Relaxed crystal structures

CaSc5Mn3 (P2/m), relaxed in r2SCAN:
{"group": "P2/m", "cell": {"a": 6.784, "b": 10.092, "c": 6.785, "beta": 116.92}, "sites": [["Ca", "2m", 0.2202, 0, 0.2433], ["Sc", "2i", 0, 0.3327, 0], ["Sc", "2j", 0.5, 0.2763, 0], ["Sc", "2k", 0, 0.2594, 0.5], ["Sc", "2l", 0.5, 0.2764, 0.5], ["Sc", "2m", 0.2893, 0, 0.7576], ["Mn", "2n", 0.1831, 0.5, 0.437], ["Mn", "2n", 0.2126, 0.5, 0.8108], ["Mn", "2n", 0.4059, 0.5, 0.2382]]}

CaSc5Mn3 (P1), relaxed in r2SCAN:
{"group": "P1", "cell": {"a": 5.182, "b": 5.279, "c": 36.524, "alpha": 89.49, "beta": 89.84, "gamma": 60.79}, "sites": [["Ca", "1a", 0, 0, 0], ["Ca", "1a", 0.0027, 0.997, 0.1235], ["Ca", "1a", 0.3253, 0.3552, 0.9386], ["Ca", "1a", 0.3297, 0.3443, 0.0626], ["Sc", "1a", 0.2562, 0.4482, 0.4977], ["Sc", "1a", 0.2598, 0.4329, 0.6461], ["Sc", "1a", 0.266, 0.4223, 0.7345], ["Sc", "1a", 0.2712, 0.4517, 0.4117], ["Sc", "1a", 0.2794, 0.439, 0.3281], ["Sc", "1a", 0.3116, 0.3772, 0.2479], ["Sc", "1a", 0.3387, 0.3256, 0.1687], ["Sc", "1a", 0.583, 0.7764, 0.5339], ["Sc", "1a", 0.5989, 0.7709, 0.6179], ["Sc", "1a", 0.6045, 0.7791, 0.4493], ["Sc", "1a", 0.6101, 0.7768, 0.3634], ["Sc", "1a", 0.6361, 0.7168, 0.8789], ["Sc", "1a", 0.6359, 0.728, 0.2752], ["Sc", "1a", 0.6612, 0.6802, 0.1884], ["Sc", "1a", 0.9268, 0.1075, 0.4948], ["Sc", "1a", 0.9336, 0.085, 0.7645], ["Sc", "1a", 0.9422, 0.1096, 0.404], ["Sc", "1a", 0.9427, 0.0642, 0.8546], ["Sc", "1a", 0.9555, 0.0869, 0.3118], ["Sc", "1a", 0.9866, 0.0278, 0.2196], ["Mn", "1a", 0.0788, 0.7773, 0.5709], ["Mn", "1a", 0.098, 0.2861, 0.5726], ["Mn", "1a", 0.2668, 0.9198, 0.6885], ["Mn", "1a", 0.2921, 0.3967, 0.8623], ["Mn", "1a", 0.4236, 0.0745, 0.8084], ["Mn", "1a", 0.431, 0.5903, 0.8093], ["Mn", "1a", 0.6003, 0.2702, 0.5694], ["Mn", "1a", 0.6141, 0.7527, 0.7488], ["Mn", "1a", 0.7505, 0.4282, 0.6901], ["Mn", "1a", 0.7603, 0.9379, 0.6917], ["Mn", "1a", 0.9365, 0.5719, 0.8061], ["Mn", "1a", 0.944, 0.0991, 0.6304]]}

CaSc5Mn3 (P21/m), relaxed in r2SCAN:
{"group": "P2_1/m", "cell": {"a": 5.414, "b": 5.28, "c": 28.919, "beta": 86.99}, "sites": [["Mn", "2a", 0, 0, 0], ["Mn", "2e", 0.2326, 0.75, 0.0647], ["Mn", "2e", 0.7284, 0.75, 0.0638], ["Mn", "4f", 0.468, 1.0031, 0.1292], ["Mn", "2e", 0.1972, 0.25, 0.1888], ["Sc", "2e", 0.4917, 0.25, 0.0324], ["Sc", "2e", 0.9695, 0.25, 0.0957], ["Sc", "2e", 0.9386, 0.75, 0.1585], ["Sc", "2e", 0.7039, 0.25, 0.2154], ["Sc", "2e", 0.3789, 0.75, 0.2224], ["Sc", "2e", 0.2308, 0.25, 0.2845], ["Sc", "2e", 0.8615, 0.75, 0.2775], ["Sc", "2e", 0.7246, 0.25, 0.337], ["Sc", "2e", 0.3245, 0.75, 0.3381], ["Sc", "2e", 0.2474, 0.25, 0.4038], ["Ca", "2e", 0.782, 0.75, 0.4092], ["Ca", "2e", 0.7464, 0.25, 0.5008]]}

CaSc5Mn3 (P-1), relaxed in r2SCAN:
{"group": "P-1", "cell": {"a": 5.335, "b": 5.466, "c": 28.585, "alpha": 87.08, "beta": 87.17, "gamma": 90.09}, "sites": [["Ca", "2i", 0.0089, 0.2388, 0.0493], ["Ca", "2i", 0.4715, 0.7313, 0.0562], ["Sc", "2i", 0.0746, 0.2658, 0.8661], ["Sc", "2i", 0.1885, 0.8186, 0.681], ["Sc", "2i", 0.2086, 0.293, 0.6169], ["Sc", "2i", 0.2352, 0.8095, 0.5607], ["Sc", "2i", 0.2478, 0.3277, 0.4998], ["Sc", "2i", 0.2681, 0.8399, 0.4444], ["Sc", "2i", 0.2791, 0.3893, 0.3768], ["Sc", "2i", 0.321, 0.1829, 0.2544], ["Sc", "2i", 0.3652, 0.6917, 0.1956], ["Sc", "2i", 0.4359, 0.7981, 0.8592], ["Mn", "2i", 0.0611, 0.6482, 0.2896], ["Mn", "2i", 0.0744, 0.2308, 0.1587], ["Mn", "2i", 0.1831, 0.0585, 0.7752], ["Mn", "2i", 0.1618, 0.5659, 0.7765], ["Mn", "2i", 0.3074, 0.9094, 0.3481], ["Mn", "2i", 0.442, 0.3229, 0.7106]]}
